Relaxed structures from a DFT study of the fcc Rh(111) / CsCl-type NiAl(110) junction

They can include metastable forms and reference structures, such as a clean host or a free molecule. Learned potentials proposed many of the starting structures, and made any amorphous part.

The stack (35 Al, 35 Ni and 65 Rh atoms), relaxed in r2SCAN under constraints:
135
Lattice="7.0626 0 0 2.4388 11.5049 0 0 0 32" pbc="T T F"
Rh 3.06 0.592 6.5
Rh 0.531 1.477 6.5
Rh 5.065 2.362 6.5
Rh 2.536 3.247 6.5
Rh 7.07 4.132 6.5
Rh 4.541 5.017 6.5
Rh 2.012 5.902 6.5
Rh 6.546 6.787 6.5
Rh 4.018 7.672 6.5
Rh 8.551 8.557 6.5
Rh 6.023 9.442 6.5
Rh 3.494 10.327 6.5
Rh 8.028 11.212 6.5
Rh 1.541 0.297 8.695
Rh 6.075 1.182 8.695
Rh 3.546 2.067 8.695
Rh 1.017 2.952 8.695
Rh 5.551 3.837 8.695
Rh 3.023 4.722 8.695
Rh 7.556 5.607 8.695
Rh 5.028 6.492 8.695
Rh 2.499 7.377 8.695
Rh 7.033 8.262 8.695
Rh 4.504 9.147 8.695
Rh 9.038 10.032 8.695
Rh 6.509 10.917 8.695
Rh 0.022 0 10.877
Rh 4.558 0.882 10.871
Rh 2.034 1.762 10.866
Rh 6.569 2.648 10.861
Rh 4.04 3.53 10.854
Rh 1.508 4.422 10.853
Rh 6.038 5.306 10.851
Rh 3.505 6.2 10.859
Rh 8.034 7.085 10.86
Rh 5.506 7.977 10.87
Rh 2.975 8.858 10.869
Rh 7.513 9.745 10.878
Rh 4.984 10.625 10.874
Rh 2.518 3.234 13.031
Rh 7.064 4.125 13.045
Rh 4.511 5.003 13.015
Rh 1.988 5.9 13.048
Rh 6.503 6.781 13.026
Rh 3.05 0.587 13.088
Rh 0.517 1.467 13.077
Rh 5.063 2.354 13.068
Rh 3.979 7.676 13.069
Rh 8.512 8.56 13.052
Rh 5.989 9.444 13.098
Rh 3.469 10.329 13.081
Rh 8.006 11.209 13.107
Rh 5.577 3.888 15.233
Rh 3.018 4.714 15.218
Rh 7.545 5.637 15.222
Rh 4.975 6.463 15.223
Rh 6.086 1.199 15.292
Rh 3.565 2.125 15.288
Rh 1.045 2.964 15.259
Rh 2.454 7.379 15.258
Rh 6.973 8.222 15.276
Rh 4.458 9.133 15.289
Rh 8.994 10.017 15.346
Rh 6.486 10.916 15.304
Rh 1.529 0.323 15.355
Al 5.195 2.658 17.318
Al 7.566 4.327 17.313
Al 2.93 6.02 17.319
Al 5.305 7.7 17.324
Al 2.865 1.036 17.375
Ni 2.84 3.483 17.443
Ni 5.258 5.182 17.438
Ni 7.669 6.879 17.433
Al 7.627 9.33 17.373
Al 2.927 10.935 17.417
Ni 5.216 0.22 17.502
Ni 0.501 1.825 17.468
Ni 2.932 8.539 17.455
Ni 5.258 10.157 17.492
Ni 1.719 5.178 19.34
Ni 1.677 0.257 19.445
Al 6.381 1.072 19.44
Ni 4.029 1.905 19.406
Al 1.677 2.713 19.412
Ni 6.388 3.539 19.359
Al 4.055 4.356 19.381
Al 6.45 6.003 19.381
Ni 4.114 6.82 19.358
Al 1.762 7.645 19.409
Ni 6.47 8.455 19.404
Al 4.114 9.287 19.437
Ni 8.815 10.1 19.444
Al 6.465 10.932 19.447
Ni 5.212 0.248 21.449
Al 2.866 1.077 21.44
Ni 0.517 1.895 21.439
Al 5.23 2.72 21.424
Ni 2.883 3.542 21.427
Al 7.597 4.359 21.408
Ni 5.251 5.178 21.421
Al 2.905 5.999 21.407
Ni 7.619 6.815 21.426
Al 5.27 7.638 21.423
Ni 2.919 8.462 21.437
Al 7.631 9.28 21.44
Ni 5.284 10.11 21.448
Al 2.936 10.931 21.446
Ni 1.682 0.248 23.448
Al 6.397 1.069 23.448
Ni 4.049 1.891 23.448
Al 1.7 2.713 23.448
Ni 6.415 3.535 23.448
Al 4.067 4.356 23.448
Ni 1.719 5.178 23.448
Al 6.433 6 23.448
Ni 4.085 6.822 23.448
Al 1.737 7.644 23.448
Ni 6.451 8.465 23.448
Al 4.103 9.287 23.448
Ni 8.817 10.109 23.448
Al 6.469 10.931 23.448
Ni 5.214 0.248 25.469
Al 2.865 1.069 25.469
Ni 0.517 1.891 25.469
Al 5.232 2.713 25.469
Ni 2.884 3.535 25.469
Al 7.598 4.356 25.469
Ni 5.25 5.178 25.469
Al 2.902 6 25.469
Ni 7.616 6.822 25.469
Al 5.268 7.644 25.469
Ni 2.92 8.465 25.469
Al 7.634 9.287 25.469
Ni 5.286 10.109 25.469
Al 2.938 10.931 25.469

The stack (35 Al, 35 Ni and 65 Rh atoms), relaxed in r2SCAN under constraints:
135
Lattice="7.0626 0 0 2.4388 11.5049 0 0 0 32" pbc="T T F"
Rh 3.06 0.592 6.5
Rh 0.531 1.477 6.5
Rh 5.065 2.362 6.5
Rh 2.536 3.247 6.5
Rh 7.07 4.132 6.5
Rh 4.541 5.017 6.5
Rh 2.012 5.902 6.5
Rh 6.546 6.787 6.5
Rh 4.018 7.672 6.5
Rh 8.551 8.557 6.5
Rh 6.023 9.442 6.5
Rh 3.494 10.327 6.5
Rh 8.028 11.212 6.5
Rh 1.541 0.297 8.695
Rh 6.075 1.182 8.695
Rh 3.546 2.067 8.695
Rh 1.017 2.952 8.695
Rh 5.551 3.837 8.695
Rh 3.023 4.722 8.695
Rh 7.556 5.607 8.695
Rh 5.028 6.492 8.695
Rh 2.499 7.377 8.695
Rh 7.033 8.262 8.695
Rh 4.504 9.147 8.695
Rh 9.038 10.032 8.695
Rh 6.509 10.917 8.695
Rh 2.465 11.502 10.845
Rh 4.556 0.888 10.852
Rh 2.026 1.775 10.858
Rh 6.557 2.666 10.868
Rh 4.022 3.547 10.87
Rh 1.495 4.436 10.877
Rh 6.027 5.314 10.871
Rh 3.505 6.195 10.879
Rh 8.043 7.079 10.87
Rh 5.518 7.959 10.868
Rh 2.993 8.843 10.862
Rh 7.524 9.723 10.863
Rh 4.996 10.612 10.86
Rh 3.044 0.587 13.039
Rh 0.493 1.468 13.021
Rh 2.494 3.252 13.049
Rh 3.485 10.326 13.048
Rh 8.006 11.2 13.01
Rh 5.031 2.362 13.059
Rh 7.034 4.138 13.094
Rh 4.508 5.023 13.085
Rh 1.984 5.897 13.112
Rh 6.53 6.777 13.064
Rh 4.002 7.661 13.078
Rh 8.547 8.55 13.074
Rh 6.01 9.432 13.066
Rh 1.551 0.335 15.21
Rh 6.053 1.161 15.217
Rh 3.51 2.091 15.235
Rh 0.953 2.914 15.254
Rh 5.498 3.827 15.281
Rh 7.503 5.61 15.328
Rh 5.027 6.516 15.337
Rh 2.521 7.374 15.303
Rh 7.053 8.246 15.271
Rh 4.48 9.169 15.267
Rh 9.041 10.073 15.257
Rh 6.533 10.942 15.273
Rh 2.961 4.704 15.357
Al 6.092 9.53 17.2
Al 3.726 0.783 17.326
Al 6.176 2.379 17.333
Al 8.624 8.731 17.318
Al 3.629 10.569 17.285
Ni 1.441 1.564 17.444
Al 1.493 4.01 17.37
Al 3.942 5.688 17.413
Ni 8.38 11.295 17.434
Ni 3.857 3.269 17.459
Ni 6.193 4.81 17.5
Ni 1.614 6.362 17.5
Ni 6.321 7.195 17.459
Ni 3.96 8.074 17.522
Ni 4.981 11.339 19.303
Al 0.218 0.693 19.375
Ni 4.957 1.512 19.356
Al 2.63 2.337 19.408
Ni 7.362 3.154 19.4
Al 5.018 3.982 19.446
Ni 2.669 4.8 19.438
Al 7.372 5.671 19.409
Ni 7.396 8.151 19.444
Ni 2.632 9.735 19.374
Ni 5.03 6.449 19.487
Al 2.681 7.268 19.462
Al 5.006 8.878 19.503
Al 7.361 10.571 19.466
Al 3.771 0.692 21.416
Ni 1.424 1.511 21.433
Al 6.149 2.334 21.427
Ni 3.801 3.146 21.436
Al 1.465 3.973 21.439
Ni 6.2 4.806 21.441
Al 8.563 8.915 21.447
Al 3.852 10.556 21.42
Al 3.842 5.611 21.458
Ni 1.492 6.432 21.461
Al 6.216 7.272 21.463
Ni 3.845 8.074 21.49
Ni 6.205 9.742 21.464
Ni 8.582 11.388 21.456
Al 0.264 0.686 23.464
Ni 4.978 1.508 23.464
Al 2.63 2.33 23.464
Ni 7.345 3.152 23.464
Al 4.996 3.974 23.464
Ni 2.648 4.795 23.464
Al 7.363 5.617 23.464
Ni 5.015 6.439 23.464
Al 2.666 7.261 23.464
Ni 7.381 8.082 23.464
Al 5.033 8.904 23.464
Ni 2.685 9.726 23.464
Al 7.399 10.548 23.464
Ni 5.051 11.37 23.464
Al 3.795 0.686 25.485
Ni 1.447 1.508 25.485
Al 6.161 2.33 25.485
Ni 3.813 3.152 25.485
Al 1.465 3.974 25.485
Ni 6.18 4.795 25.485
Al 3.831 5.617 25.485
Ni 1.483 6.439 25.485
Al 6.198 7.261 25.485
Ni 3.85 8.082 25.485
Al 8.564 8.904 25.485
Ni 6.216 9.726 25.485
Al 3.868 10.548 25.485
Ni 8.582 11.37 25.485

One of the parted halves (65 Rh atoms), relaxed in r2SCAN with the first 26 atoms held:
65
Lattice="7.0626 0 0 2.4388 11.5049 0 0 0 32" pbc="T T F"
Rh 3.06 0.592 6.5
Rh 0.531 1.477 6.5
Rh 5.065 2.362 6.5
Rh 2.536 3.247 6.5
Rh 7.07 4.132 6.5
Rh 4.541 5.017 6.5
Rh 2.012 5.902 6.5
Rh 6.546 6.787 6.5
Rh 4.018 7.672 6.5
Rh 8.551 8.557 6.5
Rh 6.023 9.442 6.5
Rh 3.494 10.327 6.5
Rh 8.028 11.212 6.5
Rh 1.541 0.297 8.695
Rh 6.075 1.182 8.695
Rh 3.546 2.067 8.695
Rh 1.017 2.952 8.695
Rh 5.551 3.837 8.695
Rh 3.023 4.722 8.695
Rh 7.556 5.607 8.695
Rh 5.028 6.492 8.695
Rh 2.499 7.377 8.695
Rh 7.033 8.262 8.695
Rh 4.504 9.147 8.695
Rh 9.038 10.032 8.695
Rh 6.509 10.917 8.695
Rh 0.022 0.002 10.88
Rh 4.556 0.886 10.88
Rh 2.028 1.772 10.88
Rh 6.561 2.657 10.88
Rh 4.032 3.541 10.88
Rh 1.504 4.425 10.88
Rh 6.037 5.312 10.879
Rh 3.507 6.197 10.88
Rh 8.042 7.082 10.88
Rh 5.514 7.966 10.88
Rh 2.985 8.851 10.88
Rh 7.519 9.737 10.88
Rh 4.99 10.621 10.879
Rh 3.038 0.591 13.07
Rh 0.508 1.476 13.07
Rh 5.042 2.36 13.071
Rh 2.514 3.245 13.071
Rh 7.047 4.131 13.07
Rh 4.519 5.016 13.07
Rh 1.991 5.9 13.07
Rh 6.524 6.785 13.069
Rh 3.996 7.67 13.071
Rh 8.529 8.555 13.07
Rh 6 9.44 13.071
Rh 3.472 10.325 13.07
Rh 8.005 11.21 13.07
Rh 1.518 0.291 15.224
Rh 6.052 1.176 15.225
Rh 3.522 2.062 15.225
Rh 0.994 2.947 15.224
Rh 5.529 3.832 15.225
Rh 2.999 4.717 15.224
Rh 7.533 5.603 15.224
Rh 5.004 6.487 15.223
Rh 2.477 7.373 15.224
Rh 7.009 8.256 15.224
Rh 4.481 9.142 15.225
Rh 9.014 10.027 15.225
Rh 6.485 10.913 15.224

One of the parted halves (35 Al and 35 Ni atoms), relaxed in r2SCAN with the first 28 atoms held:
70
Lattice="7.0626 0 0 2.4388 11.5049 0 0 0 32" pbc="T T F"
Ni 1.682 0.248 23.448
Al 6.397 1.069 23.448
Ni 4.049 1.891 23.448
Al 1.7 2.713 23.448
Ni 6.415 3.535 23.448
Al 4.067 4.356 23.448
Ni 1.719 5.178 23.448
Al 6.433 6 23.448
Ni 4.085 6.822 23.448
Al 1.737 7.644 23.448
Ni 6.451 8.465 23.448
Al 4.103 9.287 23.448
Ni 8.817 10.109 23.448
Al 6.469 10.931 23.448
Ni 5.214 0.248 25.469
Al 2.865 1.069 25.469
Ni 0.517 1.891 25.469
Al 5.232 2.713 25.469
Ni 2.884 3.535 25.469
Al 7.598 4.356 25.469
Ni 5.25 5.178 25.469
Al 2.902 6 25.469
Ni 7.616 6.822 25.469
Al 5.268 7.644 25.469
Ni 2.92 8.465 25.469
Al 7.634 9.287 25.469
Ni 5.286 10.109 25.469
Al 2.938 10.931 25.469
Al 2.865 1.07 17.322
Al 5.231 2.714 17.321
Al 7.597 4.357 17.322
Al 2.901 6.001 17.321
Al 5.268 7.645 17.321
Al 7.634 9.288 17.322
Al 2.938 10.932 17.321
Ni 5.213 0.248 17.5
Ni 0.517 1.892 17.499
Ni 2.883 3.536 17.5
Ni 5.248 5.179 17.5
Ni 7.615 6.822 17.5
Ni 2.92 8.467 17.499
Ni 5.286 10.11 17.499
Ni 1.683 0.249 19.437
Al 6.397 1.07 19.404
Ni 4.049 1.892 19.437
Al 1.7 2.714 19.405
Ni 6.414 3.535 19.437
Al 4.066 4.357 19.405
Ni 1.718 5.179 19.437
Al 6.433 6 19.405
Ni 4.085 6.823 19.437
Al 1.736 7.644 19.405
Ni 6.45 8.466 19.437
Al 4.103 9.288 19.405
Ni 8.817 10.109 19.437
Al 6.469 10.931 19.405
Ni 5.214 0.248 21.426
Al 2.865 1.07 21.437
Ni 0.517 1.891 21.426
Al 5.232 2.713 21.437
Ni 2.884 3.535 21.426
Al 7.598 4.357 21.437
Ni 5.25 5.178 21.426
Al 2.902 6 21.437
Ni 7.616 6.822 21.426
Al 5.268 7.644 21.437
Ni 2.92 8.466 21.426
Al 7.634 9.287 21.437
Ni 5.286 10.109 21.426
Al 2.938 10.931 21.437
